Relaxed point defects in Sn5B2O13 (P2)

Each is one defect in a periodic cell, named by the atoms that it adds and removes. Nearby atoms may have rearranged, and its site needn't be the most stable one. Unless it was free, the lattice is the bulk crystal's, which may come from another functional.

B in place of one O atom (B17O103Sn40, charge +5), loosely relaxed in r2SCAN:
160
Lattice="6.7044 -6.4363 0.0088 6.7044 6.4363 0.0088 2.7253 0 21.4302" pbc="T T T"
O 4.992 -3.348 0.334
O 5.005 -0.108 0.324
O 11.708 -0.111 0.347
O 4.991 3.133 0.33
Sn 5.008 1.527 1.547
Sn 5.01 -1.731 1.554
Sn 11.705 -1.705 1.613
Sn 11.705 1.5 1.605
O 7.042 -4.94 1.69
O 2.975 -1.721 1.656
O 7.05 -1.743 1.679
O 9.67 -1.726 1.68
Sn 1.653 -0.119 1.726
O 2.977 1.48 1.653
O 7.045 1.513 1.695
O 9.668 1.488 1.669
O 7.04 4.709 1.69
Sn 8.375 -3.345 1.76
Sn 8.355 -0.119 1.764
Sn 8.375 3.109 1.763
O 5.106 -0.086 2.868
O 4.978 -3.293 2.994
O 11.691 -0.076 3
O 4.971 3.132 3.003
O 1.742 -0.266 3.731
O 8.494 -3.494 3.766
O 8.451 -0.252 3.77
O 8.47 2.946 3.77
B 5.267 0.086 4.209
B 5.284 -3.048 4.335
B 11.989 0.168 4.341
B 5.289 3.362 4.343
O 6.469 -5.6 4.629
O 6.491 -2.401 4.613
O 6.473 4.047 4.614
B 7.726 -3.009 4.704
B 1.005 0.23 4.687
B 7.71 0.178 4.747
B 7.716 3.455 4.706
O 6.412 0.665 4.752
O 4.277 -0.267 5.043
O 4.437 -3.36 5.326
O 11.138 -0.19 5.311
O 4.49 2.953 5.346
O 8.185 -3.113 6.085
O 1.479 0.119 6.06
O 8.236 0.115 6.107
O 8.176 3.342 6.087
Sn 4.712 0.117 6.891
Sn 11.446 0.091 7.243
Sn 4.724 -3.093 7.274
Sn 4.738 3.283 7.297
O 6.055 -4.702 7.408
Sn 8.103 -4.729 7.392
Sn 8.115 -1.514 7.376
O 6.043 -1.421 7.352
O 6.049 1.617 7.423
Sn 8.123 1.722 7.376
O 6.063 4.891 7.409
Sn 8.114 4.94 7.391
O 3.466 -1.44 7.535
O 3.46 1.62 7.547
O 10.142 -1.534 7.572
O 10.143 1.691 7.577
O 8.09 -3.087 8.698
O 1.363 0.098 8.677
O 8.101 3.283 8.696
O 7.969 0.094 8.785
O 11.604 0.086 9.347
O 4.855 -3.026 9.401
O 4.85 3.208 9.421
B 7.132 0.094 9.873
O 6.726 -1.141 10.401
O 6.735 1.327 10.415
Sn 11.652 -1.553 10.533
Sn 11.651 1.733 10.516
O 6.937 -4.673 10.721
O 9.48 -4.72 10.689
Sn 8.219 -3.046 10.693
Sn 1.472 0.092 10.683
Sn 8.216 3.225 10.69
O 6.939 4.855 10.725
O 9.478 4.9 10.683
O 9.542 -1.48 10.796
O 9.543 1.662 10.784
Sn 4.768 -1.631 10.897
Sn 4.77 1.806 10.916
O 4.656 0.083 11.937
O 11.535 0.086 11.938
O 11.533 3.196 12.041
O 11.533 -3.018 12.057
Sn 9.545 0.098 12.068
O 8.012 -3.026 12.724
O 14.76 0.093 12.722
O 8.009 3.207 12.722
O 7.772 0.084 12.842
O 9.998 1.479 13.826
O 10.037 -4.707 13.931
O 5.884 -1.544 13.934
O 9.999 -1.32 13.868
O 5.882 1.687 13.914
O 10.035 4.877 13.927
Sn 8.011 -4.724 13.98
O 12.682 -1.524 14.007
O 12.683 1.683 13.982
Sn 8.006 4.921 13.979
Sn 11.343 -3.094 14.131
Sn 11.338 3.264 14.109
Sn 7.871 -1.523 14.174
Sn 4.608 0.083 14.177
Sn 7.865 1.722 14.17
Sn 11.549 0.095 14.44
O 14.624 0.11 15.323
O 7.911 -3.149 15.361
O 7.835 0.117 15.434
O 7.964 3.359 15.351
O 11.582 -3.328 16.081
O 4.884 -0.184 16.111
O 11.449 2.901 16.052
O 11.673 -0.259 16.333
B 15.046 0.245 16.719
O 9.574 -5.564 16.797
B 8.345 -3 16.756
O 9.558 -2.342 16.813
B 8.34 0.224 16.789
O 9.597 0.799 16.795
B 8.356 3.503 16.757
O 9.578 4.131 16.867
B 10.761 -3.005 17.097
B 4.046 0.188 17.093
B 10.731 3.377 17.097
B 10.75 0.15 17.22
O 7.566 -3.469 17.681
O 7.592 -0.262 17.729
O 14.29 -0.236 17.667
O 7.585 2.971 17.661
O 11.068 -3.269 18.424
O 4.352 -0.059 18.425
O 11.09 3.138 18.415
O 10.984 -0.068 18.55
O 9.002 -4.937 19.721
Sn 7.668 -3.341 19.696
Sn 7.681 -0.119 19.721
Sn 14.384 -0.116 19.693
O 9.001 1.514 19.745
Sn 7.669 3.107 19.685
O 9.001 4.713 19.718
Sn 4.336 -1.703 19.82
O 6.369 -1.73 19.774
O 8.999 -1.739 19.762
O 13.072 -1.72 19.769
Sn 4.336 1.514 19.833
O 6.372 1.496 19.761
O 13.07 1.486 19.78
Sn 11.037 -1.715 19.894
Sn 11.038 1.524 19.908
O 11.058 -3.339 21.102
O 4.338 -0.105 21.073
O 11.038 -0.106 21.131
O 11.047 3.138 21.102

B in place of one O atom (B17O103Sn40, charge -1), loosely relaxed in r2SCAN:
160
Lattice="6.7044 -6.4363 0.0088 6.7044 6.4363 0.0088 2.7253 0 21.4302" pbc="T T T"
O 5.026 -3.137 0.308
O 5.049 0.082 0.329
O 11.754 0.054 0.372
O 5.04 3.281 0.358
O 7.066 -4.748 1.563
O 2.976 -1.53 1.631
Sn 5.021 -1.519 1.568
O 7.068 -1.535 1.64
O 9.709 -1.54 1.62
Sn 11.74 -1.542 1.647
O 2.979 1.649 1.586
Sn 5.015 1.681 1.622
O 9.709 1.657 1.622
Sn 11.743 1.697 1.586
O 7.066 4.869 1.621
Sn 8.39 -3.153 1.712
Sn 1.651 0.068 1.681
O 7.065 1.671 1.666
Sn 8.387 0.062 1.752
Sn 8.395 3.277 1.754
O 5.04 -3.113 2.884
O 4.948 0.083 2.972
O 11.876 0.143 3.03
O 4.944 3.301 2.992
O 1.467 0.009 3.637
O 8.492 -3.358 3.665
O 8.554 -0.145 3.724
O 8.541 3.085 3.724
B 5.264 -2.885 4.28
B 5.32 0.267 4.35
B 11.879 0.186 4.428
B 5.32 3.462 4.371
O 6.545 0.901 4.499
O 6.536 4.117 4.52
O 6.504 -2.338 4.582
B 7.778 -2.894 4.689
B 7.749 0.239 4.707
B 7.737 3.441 4.717
B 0.972 0.161 4.828
O 4.308 -3.163 5.124
O 13.071 0.913 5.059
O 11.032 -0.368 5.223
O 4.522 -0.138 5.31
O 4.556 2.992 5.328
O 8.312 -3.016 5.961
O 1.572 -0.254 5.968
O 8.099 0.012 6.044
O 8.085 3.168 6.05
B 6.136 -5.047 6.552
Sn 4.756 -3.323 7.142
Sn 4.691 -0.095 7.33
Sn 11.413 -0.092 7.339
Sn 4.707 3.139 7.346
Sn 8.101 -4.868 7.441
O 6.052 -1.605 7.364
Sn 8.078 -1.628 7.405
O 3.399 1.534 7.438
O 6.013 1.525 7.391
O 10.034 1.548 7.444
Sn 8.046 1.566 7.432
O 6.055 4.659 7.387
Sn 8.085 4.748 7.438
O 3.427 -1.732 7.455
O 10.126 -1.668 7.53
O 8.091 -3.235 8.694
O 1.429 -0.094 8.702
O 8.048 -0.053 8.698
O 8.033 3.153 8.714
O 4.8 -3.312 9.386
O 4.728 -0.061 9.422
O 4.737 3.143 9.442
O 11.459 -0.065 9.462
O 6.807 -4.892 10.744
Sn 8.09 -3.27 10.721
Sn 4.741 -1.699 10.673
Sn 11.441 -1.669 10.739
Sn 8.093 -0.055 10.729
Sn 4.732 1.541 10.732
Sn 11.442 1.556 10.719
Sn 8.085 3.156 10.741
Sn 8.103 6.369 10.734
O 9.383 -4.882 10.753
O 6.796 -1.66 10.777
O 9.385 -1.661 10.773
O 6.788 1.546 10.778
O 9.381 1.553 10.76
O 9.389 4.75 10.762
O 6.795 4.767 10.786
O 4.719 -0.079 12.031
O 11.43 -3.276 12.062
O 11.431 -0.049 12.065
O 11.434 3.158 12.051
O 8.099 -3.264 12.782
O 8.102 -0.039 12.789
O 14.81 -0.047 12.8
O 8.097 3.174 12.798
Sn 8.089 -4.862 14.032
O 6.06 -1.661 14.043
Sn 8.088 -1.645 14.026
O 6.057 1.555 14.04
Sn 8.087 1.574 14.041
Sn 8.087 4.791 14.045
Sn 11.454 -3.268 14.118
O 10.125 -1.655 14.101
O 12.761 -1.658 14.059
Sn 4.748 -0.054 14.091
Sn 11.453 -0.044 14.12
O 3.42 1.561 14.083
O 10.122 1.566 14.107
O 12.765 1.56 14.056
Sn 11.454 3.169 14.11
O 10.122 4.778 14.103
O 8.041 -3.232 15.392
O 8.042 -0.018 15.399
O 14.739 -0.012 15.412
O 8.032 3.203 15.411
O 11.58 -3.394 16.127
O 4.872 -0.173 16.104
O 11.581 -0.174 16.131
O 11.582 3.045 16.124
B 8.375 -2.99 16.741
B 8.375 0.227 16.748
B 15.081 0.233 16.761
B 8.372 3.446 16.761
O 9.577 -5.533 16.937
O 9.575 -2.323 16.941
O 9.575 0.892 16.949
O 9.578 4.107 16.952
B 10.798 -2.964 17.094
B 4.095 0.253 17.076
B 10.8 0.254 17.101
B 10.801 3.464 17.096
O 7.544 -3.357 17.701
O 7.541 -0.133 17.707
O 14.261 -0.136 17.729
O 7.545 3.088 17.727
O 4.472 0.074 18.438
O 11.178 -3.136 18.456
O 11.181 0.081 18.464
O 11.184 3.284 18.46
O 9.059 -4.772 19.748
Sn 7.729 -3.162 19.679
O 9.06 -1.549 19.737
Sn 7.731 0.059 19.686
Sn 14.439 0.052 19.713
O 9.062 1.668 19.75
Sn 7.729 3.273 19.712
Sn 4.398 -1.556 19.808
O 6.431 -1.555 19.83
Sn 11.103 -1.539 19.829
Sn 4.397 1.673 19.804
O 6.429 1.659 19.836
Sn 11.105 1.67 19.844
O 9.061 4.878 19.755
O 13.138 -1.556 19.854
O 13.14 1.652 19.851
O 4.368 0.052 21.049
O 11.089 -3.155 21.071
O 11.077 0.059 21.096
O 11.093 3.276 21.095

B in place of one O atom (B17O103Sn40, charge +2, atomic moments summing to 0.8 μB), loosely relaxed in r2SCAN:
160
Lattice="6.7044 -6.4363 0.0088 6.7044 6.4363 0.0088 2.7253 0 21.4302" pbc="T T T"
O 5.05 3.141 0.334
O 5.054 -3.252 0.397
O 5.066 -0.055 0.361
O 11.782 -0.058 0.358
O 9.719 -1.655 1.638
Sn 11.753 -1.687 1.562
Sn 5.037 -1.637 1.628
O 2.994 1.533 1.607
Sn 5.04 1.558 1.598
Sn 11.745 1.553 1.573
Sn 8.421 -3.274 1.71
O 3.007 -1.664 1.667
O 7.075 -1.674 1.712
Sn 1.681 -0.056 1.667
O 9.732 1.546 1.698
O 7.087 1.558 1.712
O 7.084 4.761 1.66
O 7.059 -4.861 1.76
Sn 8.397 -0.059 1.753
Sn 8.408 3.158 1.758
O 11.789 -0.062 2.99
O 4.972 -0.015 3.001
O 4.986 3.19 2.974
O 4.971 -3.243 3.151
O 8.628 -3.395 3.708
O 1.678 -0.177 3.662
O 8.538 -0.18 3.758
O 8.562 3.051 3.771
B 5.615 -3.038 4.319
B 11.857 0.044 4.342
B 5.312 3.42 4.333
B 5.323 0.214 4.352
O 6.676 -2.218 4.453
O 6.518 0.901 4.535
O 6.517 4.105 4.525
B 7.947 -2.821 4.671
B 7.738 0.265 4.708
B 7.736 3.467 4.712
B 1.069 0.098 4.758
O 13.125 0.754 4.837
O 11.012 -0.262 5.279
O 4.535 -0.21 5.334
O 4.503 3.056 5.313
O 5.266 -3.778 5.55
B 6.065 -4.873 6.006
O 8.305 -2.954 6.008
O 1.546 -0.082 6.024
O 8.107 0.096 6.076
O 8.109 3.297 6.077
Sn 8.04 -4.757 7.343
O 5.955 -1.604 7.336
O 12.671 -1.584 7.318
Sn 11.327 0.01 7.348
Sn 4.667 0.073 7.329
O 5.978 1.665 7.347
Sn 4.634 3.26 7.313
O 3.311 -1.522 7.436
O 3.341 1.647 7.416
Sn 8.001 1.676 7.414
O 10.094 1.72 7.38
Sn 4.528 -3.059 7.511
O 10.057 -1.559 7.533
Sn 8.023 -1.531 7.452
Sn 7.971 4.872 7.473
O 7.917 -3.191 8.646
O 1.218 0.088 8.64
O 8.011 0.075 8.676
O 8.053 3.252 8.687
O 4.722 0.024 9.394
O 11.456 0.085 9.404
O 4.726 3.25 9.384
O 4.787 -3.218 9.459
O 9.345 -1.575 10.644
O 9.358 4.861 10.649
Sn 8.053 -6.4 10.726
O 9.345 -4.79 10.653
Sn 8.049 -3.184 10.729
O 6.758 -1.569 10.722
Sn 11.405 -1.578 10.712
Sn 4.702 1.647 10.715
O 6.762 1.645 10.726
O 9.358 1.645 10.691
O 6.763 4.859 10.697
O 6.756 -4.793 10.762
Sn 4.709 -1.55 10.778
Sn 8.056 0.037 10.751
Sn 11.407 1.62 10.826
Sn 8.056 3.251 10.759
O 11.386 -3.182 12.019
O 11.378 -0.006 12.05
O 4.678 0.055 12.034
O 11.373 3.262 12.054
O 8.101 -3.177 12.768
O 8.098 0.033 12.781
O 14.805 0.029 12.773
O 8.099 3.255 12.784
Sn 8.068 -4.786 14.032
O 6.037 -1.59 13.986
O 12.745 -1.593 14.004
O 6.042 1.63 13.989
O 12.739 1.625 13.984
O 10.107 -4.801 14.079
Sn 11.437 -3.199 14.118
Sn 8.069 -1.57 14.054
O 10.108 -1.586 14.094
Sn 4.735 0.028 14.127
Sn 8.071 1.647 14.057
O 10.112 1.63 14.083
Sn 8.071 4.873 14.051
O 10.111 4.855 14.089
Sn 11.44 0.015 14.152
Sn 11.438 3.24 14.154
O 7.999 -3.172 15.392
O 8.008 0.051 15.399
O 14.711 0.061 15.395
O 8.024 3.273 15.391
O 11.609 -3.368 16.114
O 4.914 -0.159 16.116
O 11.622 -0.152 16.143
O 11.62 3.053 16.14
B 8.374 -2.998 16.753
B 8.383 0.22 16.76
B 15.085 0.232 16.755
B 8.387 3.442 16.753
O 9.596 -5.568 16.934
O 9.586 -2.351 16.936
O 9.596 0.865 16.944
O 9.6 4.079 16.952
B 10.806 -2.998 17.092
B 4.104 0.208 17.09
B 10.812 0.217 17.117
B 10.814 3.423 17.117
O 7.575 -3.432 17.711
O 7.581 -0.218 17.713
O 14.28 -0.205 17.707
O 7.571 3.009 17.696
O 4.458 -0.024 18.449
O 11.172 -3.222 18.454
O 11.171 -0.008 18.478
O 11.175 3.194 18.475
Sn 7.739 -3.269 19.695
Sn 7.743 -0.056 19.697
Sn 14.447 -0.055 19.687
Sn 7.738 3.158 19.677
O 9.063 -4.871 19.787
Sn 4.401 -1.654 19.819
O 9.065 -1.664 19.786
Sn 11.109 -1.64 19.833
O 6.437 1.547 19.835
Sn 4.405 1.581 19.79
O 9.066 1.558 19.775
O 9.063 4.771 19.775
O 6.439 -1.667 19.857
O 13.146 -1.664 19.859
Sn 11.107 1.573 19.853
O 13.15 1.553 19.879
O 11.084 -3.268 21.088
O 4.366 -0.037 21.062
O 11.089 -0.046 21.117
O 11.104 3.173 21.117

B in place of one O atom (B17O103Sn40, charge +4, atomic moments summing to 0.7 μB), loosely relaxed in r2SCAN:
160
Lattice="6.7044 -6.4363 0.0088 6.7044 6.4363 0.0088 2.7253 0 21.4302" pbc="T T T"
O 4.998 -3.34 0.34
O 5.011 -0.101 0.335
O 11.711 -0.104 0.347
O 4.997 3.135 0.335
O 2.973 -1.716 1.644
Sn 5.007 -1.722 1.567
Sn 11.703 -1.697 1.612
O 2.972 1.49 1.643
Sn 5.004 1.531 1.564
Sn 11.703 1.504 1.61
O 7.042 -4.933 1.687
O 7.047 -1.732 1.681
O 9.669 -1.719 1.663
Sn 1.653 -0.113 1.726
O 7.044 1.518 1.697
O 9.666 1.497 1.656
O 7.039 4.717 1.689
Sn 8.372 -3.334 1.756
Sn 8.357 -0.112 1.76
Sn 8.372 3.117 1.757
O 5.078 -0.078 2.89
O 4.972 -3.289 2.992
O 11.683 -0.069 3.002
O 4.966 3.143 2.997
O 1.761 -0.264 3.728
O 8.502 -3.487 3.757
O 8.474 -0.254 3.76
O 8.481 2.951 3.759
B 5.281 0.115 4.232
B 5.289 -3.04 4.333
B 11.998 0.18 4.344
B 5.294 3.381 4.338
O 6.486 -5.588 4.598
O 6.499 -2.394 4.591
O 6.485 4.058 4.587
B 7.731 -3.008 4.698
B 1.016 0.231 4.683
B 7.726 0.187 4.732
O 6.445 0.71 4.704
B 7.722 3.457 4.697
O 4.313 -0.229 5.091
O 4.443 -3.348 5.321
O 11.159 -0.17 5.322
O 4.489 2.989 5.335
O 8.177 -3.121 6.074
O 1.47 0.111 6.054
O 8.23 0.107 6.094
O 8.168 3.337 6.074
Sn 4.698 0.097 6.964
Sn 4.723 -3.109 7.271
O 6.044 -1.439 7.345
Sn 11.445 0.082 7.269
Sn 4.735 3.281 7.288
O 6.053 -4.715 7.385
Sn 8.095 -4.738 7.396
Sn 8.111 -1.524 7.37
O 6.046 1.614 7.399
Sn 8.114 1.717 7.369
O 6.058 4.887 7.386
Sn 8.101 4.929 7.396
O 3.448 -1.468 7.519
O 3.445 1.628 7.525
O 10.136 -1.536 7.551
O 10.135 1.681 7.555
O 8.084 -3.096 8.688
O 1.352 0.089 8.667
O 8.092 3.273 8.687
O 7.978 0.086 8.757
O 4.86 -3.04 9.364
O 11.595 0.075 9.372
O 4.853 3.205 9.377
B 7.201 0.083 9.893
O 6.822 -1.155 10.444
O 6.827 1.318 10.453
Sn 11.634 1.75 10.535
Sn 11.633 -1.594 10.555
O 6.911 -4.684 10.722
O 9.427 -4.72 10.699
Sn 8.18 -3.041 10.699
Sn 1.445 0.078 10.678
Sn 8.178 3.198 10.694
O 6.912 4.842 10.725
O 9.427 4.878 10.698
Sn 4.744 -1.536 10.782
O 9.548 -1.504 10.798
Sn 4.747 1.693 10.791
O 9.551 1.662 10.786
O 4.832 -3.157 11.984
O 11.538 -3.128 12.006
O 4.675 0.073 12.046
Sn 9.53 0.084 12.047
O 11.524 0.074 11.967
O 8.014 -3.037 12.741
O 14.747 0.081 12.727
O 8.012 3.193 12.738
O 7.779 0.072 12.873
O 10.004 1.476 13.814
O 10.008 -1.343 13.854
Sn 8.018 -4.734 13.98
O 10.034 -4.722 13.976
O 5.906 -1.567 14.018
O 12.689 -1.549 13.984
O 5.906 1.679 14.001
O 12.688 1.684 13.967
Sn 8.015 4.905 13.976
O 10.032 4.866 13.974
Sn 11.354 -3.128 14.084
Sn 11.343 3.264 14.069
Sn 7.887 -1.54 14.19
Sn 4.63 0.067 14.174
Sn 7.883 1.713 14.188
Sn 11.561 0.078 14.389
O 14.612 0.099 15.33
O 7.935 -3.169 15.379
O 7.977 3.355 15.369
O 7.862 0.101 15.452
O 11.42 2.906 16.031
O 11.553 -3.273 16.061
O 4.87 -0.164 16.124
O 11.664 -0.222 16.294
B 15.026 0.239 16.719
O 9.548 -5.565 16.824
B 8.337 -3.001 16.768
B 8.342 0.224 16.804
O 9.589 0.82 16.829
B 8.354 3.507 16.767
O 9.534 -2.318 16.86
O 9.57 4.141 16.905
B 10.749 -2.979 17.089
B 4.029 0.196 17.097
B 10.729 3.382 17.085
B 10.756 0.169 17.201
O 7.55 -3.468 17.693
O 7.583 -0.252 17.745
O 14.267 -0.24 17.672
O 7.575 2.975 17.671
O 11.076 -3.262 18.418
O 4.346 -0.051 18.433
O 11.108 3.144 18.409
O 11.013 -0.064 18.532
O 9.001 -4.931 19.731
Sn 7.67 -3.334 19.7
Sn 7.683 -0.114 19.731
Sn 14.386 -0.113 19.691
Sn 7.671 3.113 19.688
O 9.002 4.717 19.73
Sn 4.336 -1.695 19.812
O 6.371 -1.723 19.802
O 9.001 -1.732 19.773
O 13.074 -1.715 19.787
Sn 4.335 1.52 19.828
O 6.373 1.502 19.787
O 9.003 1.518 19.75
O 13.074 1.491 19.797
Sn 11.039 -1.708 19.879
Sn 11.042 1.528 19.888
O 11.052 -3.331 21.098
O 4.334 -0.1 21.074
O 11.034 -0.099 21.123
O 11.042 3.14 21.096

B in place of one Sn atom (B17O104Sn39, charge -1), loosely relaxed in r2SCAN:
160
Lattice="6.7044 -6.4363 0.0088 6.7044 6.4363 0.0088 2.7253 0 21.4302" pbc="T T T"
O 5.027 -3.225 0.338
O 5.032 -0.005 0.345
O 11.727 -0.008 0.347
O 5.037 3.215 0.347
O 2.965 1.603 1.533
O 7.035 -4.839 1.614
O 2.963 -1.626 1.571
Sn 4.995 -1.61 1.614
O 9.662 -1.617 1.571
Sn 11.696 -1.607 1.63
Sn 4.991 1.61 1.617
O 9.663 1.601 1.595
Sn 11.703 1.607 1.625
Sn 8.352 -3.225 1.715
O 7.035 -1.6 1.653
O 7.036 1.605 1.682
O 7.036 4.818 1.677
Sn 1.659 0 1.75
Sn 8.365 -0.007 1.753
Sn 8.362 3.214 1.762
O 4.965 -3.201 2.97
O 4.924 0.021 2.999
O 11.611 0.013 2.982
O 4.905 3.231 3
O 8.526 -3.398 3.657
O 8.543 -0.177 3.737
O 1.898 -0.137 3.698
O 8.551 3.054 3.744
B 5.337 -2.983 4.344
O 6.545 -5.613 4.449
B 5.314 0.237 4.356
B 12.04 0.19 4.351
B 5.306 3.429 4.357
O 6.537 -2.323 4.51
O 6.529 0.897 4.486
O 6.517 4.087 4.483
B 7.806 -2.916 4.677
B 1.069 0.193 4.708
B 7.733 0.231 4.703
B 7.732 3.453 4.707
O 4.505 -3.342 5.301
O 11.252 -0.237 5.324
O 4.546 -0.15 5.359
O 4.552 3.009 5.361
O 8.315 -3.016 5.929
O 1.404 -0.092 5.988
O 8.061 0.031 6.055
O 8.063 3.254 6.062
Sn 4.731 -3.294 7.315
Sn 11.45 0.049 7.323
Sn 4.711 3.248 7.347
O 6.06 -1.668 7.449
Sn 8.104 -1.707 7.352
Sn 4.727 -0.053 7.352
O 5.98 1.602 7.403
Sn 8.033 1.625 7.4
O 10.026 1.592 7.436
O 12.678 1.602 7.42
Sn 8.093 4.953 7.354
O 3.42 -1.634 7.479
O 10.133 -1.598 7.523
O 6.055 4.851 7.465
O 3.323 1.589 7.556
B 8.817 -4.841 8.234
O 8.29 -3.585 8.636
O 8.026 -0.063 8.638
O 1.589 0.337 8.642
O 8.037 3.283 8.644
O 4.702 -3.225 9.435
O 4.74 0.001 9.429
O 11.416 -0.005 9.445
O 4.735 3.19 9.429
Sn 8.09 -3.254 10.712
O 6.798 -1.659 10.659
Sn 4.728 -1.628 10.705
O 9.369 -1.646 10.692
Sn 11.434 -1.609 10.705
Sn 1.382 0.019 10.716
Sn 8.087 -0.023 10.672
O 6.801 1.601 10.717
O 9.364 1.6 10.711
Sn 11.427 1.601 10.712
Sn 8.087 3.225 10.674
O 9.369 4.849 10.704
O 6.798 4.858 10.666
O 6.783 -4.833 10.797
O 9.412 -4.835 10.84
Sn 4.759 1.599 10.751
O 11.462 -3.205 12.044
O 4.759 -0.03 12.038
O 11.405 -0.013 12.047
O 11.407 3.211 12.05
O 8.084 -0.015 12.739
O 8.085 3.228 12.742
O 8.087 -3.214 12.771
O 14.79 -0.01 12.787
Sn 8.076 -4.822 14.024
O 6.045 -1.623 14.026
Sn 8.075 -1.602 14.025
O 12.751 -1.619 14.034
O 6.045 1.598 14.005
Sn 8.075 1.612 13.992
O 12.749 1.597 14.031
Sn 8.076 4.827 14.032
O 10.117 -4.833 14.066
Sn 11.445 -3.222 14.118
O 10.111 -1.616 14.083
Sn 4.74 -0.01 14.113
Sn 11.441 -0.008 14.114
O 10.107 1.602 14.076
Sn 11.441 3.208 14.119
O 10.112 4.822 14.086
O 8.02 -3.199 15.385
O 8.014 0.029 15.372
O 14.724 0.023 15.396
O 8.015 3.228 15.376
O 11.588 -3.386 16.118
O 4.887 -0.159 16.114
O 11.586 -0.16 16.117
O 11.588 3.055 16.122
B 8.371 -2.989 16.745
B 8.365 0.236 16.735
B 8.366 3.437 16.739
B 15.075 0.23 16.756
O 9.58 -5.55 16.926
O 9.58 -2.334 16.924
O 9.575 0.888 16.918
O 9.573 4.095 16.92
B 10.794 -2.991 17.097
B 4.09 0.232 17.092
B 10.79 0.235 17.093
B 10.791 3.446 17.099
O 7.557 -3.384 17.703
O 7.554 -0.164 17.695
O 14.262 -0.167 17.714
O 7.553 3.045 17.699
O 4.446 0.019 18.449
O 11.152 -3.199 18.453
O 11.148 0.027 18.452
O 11.147 3.24 18.458
O 9.037 -4.838 19.734
Sn 7.711 -3.231 19.698
O 9.036 -1.615 19.731
Sn 7.708 -0.012 19.693
Sn 14.414 -0.014 19.708
O 9.035 1.599 19.739
Sn 7.709 3.205 19.696
O 9.036 4.815 19.737
Sn 4.374 -1.611 19.838
O 6.409 -1.624 19.819
Sn 11.078 -1.602 19.827
O 13.112 -1.626 19.824
Sn 4.373 1.606 19.834
O 6.408 1.594 19.819
Sn 11.078 1.612 19.843
O 13.113 1.594 19.828
O 11.038 -3.216 21.07
O 4.341 -0.01 21.082
O 11.045 -0.003 21.088
O 11.042 3.211 21.096
